Relaxed surfaces of ZrY3N4 (Pm-3m)

Miller indices refer to the conventional cell with roughly a = 4.8 Å. A slab's termination, or an adsorbate's site, needn't be the most stable one. Unless it was free, the lattice is the bulk crystal's, which may come from another functional.

A (100) slab (8 N, 6 Y and 2 Zr atoms), relaxed in r2SCAN with the first 8 atoms held:
16
Lattice="4.8041 0 0 0 4.8041 0 0 0 22.5062" pbc="T T F"
N 2.402 0 6.438
N 0 2.402 6.438
Y 2.402 2.402 6.396
Zr 0 0 6.611
N 0 0 8.802
Y 2.402 0 8.802
Y 0 2.402 8.802
N 2.402 2.402 8.802
Zr 0 0 11.214
Y 2.402 2.402 11.199
N 2.402 0 11.254
N 0 2.402 11.254
N 0 0 13.414
Y 2.402 0 13.564
Y 0 2.402 13.564
N 2.402 2.402 13.605

A (100) slab with O added as an adsorbate (16 N, 1 O, 12 Y and 4 Zr atoms), relaxed in r2SCAN with the first 16 atoms held:
33
Lattice="4.8041 4.8041 0 -4.8041 4.8041 0 0 0 22.5062" pbc="T T F"
N -2.402 2.402 6.416
N 2.402 2.402 6.416
Y 0 2.402 6.464
Y -2.402 4.804 6.464
Y 2.402 4.804 6.464
Y 0 7.206 6.464
N 0 0 6.6
N 0 4.804 6.6
Zr 0 0 8.802
Y -2.402 2.402 8.802
N 0 2.402 8.802
Y 2.402 2.402 8.802
N -2.402 4.804 8.802
Zr 0 4.804 8.802
N 2.402 4.804 8.802
N 0 7.206 8.802
Y 0.014 2.381 11.214
N 2.382 2.382 11.193
Y -2.423 4.818 11.214
N 0.026 4.83 11.189
Y 2.424 4.779 11.244
N 4.798 4.798 11.176
Y -0.026 7.228 11.244
N 2.385 7.189 11.262
N -0.006 2.739 13.438
N -2.065 4.798 13.438
Zr -0.01 4.794 13.393
N 2.486 4.826 13.635
N 0.022 7.29 13.635
Y -2.356 2.448 13.667
Zr 4.661 4.661 13.726
Y 2.196 2.196 13.949
O 0.755 0.755 15.125

A (100) slab (16 N, 12 Y and 4 Zr atoms), relaxed in r2SCAN with the first 16 atoms held:
32
Lattice="4.8041 4.8041 0 -4.8041 4.8041 0 0 0 22.5062" pbc="T T F"
N -2.402 2.402 6.416
N 2.402 2.402 6.416
Y 0 2.402 6.464
Y -2.402 4.804 6.464
Y 2.402 4.804 6.464
Y 0 7.206 6.464
N 0 0 6.6
N 0 4.804 6.6
Zr 0 0 8.802
Y -2.402 2.402 8.802
N 0 2.402 8.802
Y 2.402 2.402 8.802
N -2.402 4.804 8.802
Zr 0 4.804 8.802
N 2.402 4.804 8.802
N 0 7.206 8.802
Y 0.005 2.401 11.203
Y -2.403 4.81 11.203
Y 2.401 4.81 11.203
Y 0.006 7.205 11.203
N 2.401 2.401 11.274
N -0.003 4.801 11.275
N 4.802 4.802 11.274
N 2.401 7.205 11.275
Zr -0.067 4.737 13.428
Zr 4.739 4.739 13.427
Y -2.391 2.413 13.626
Y 2.416 2.416 13.628
N 0.009 2.549 13.595
N -2.256 4.813 13.595
N 2.549 4.813 13.595
N 0.009 7.353 13.595
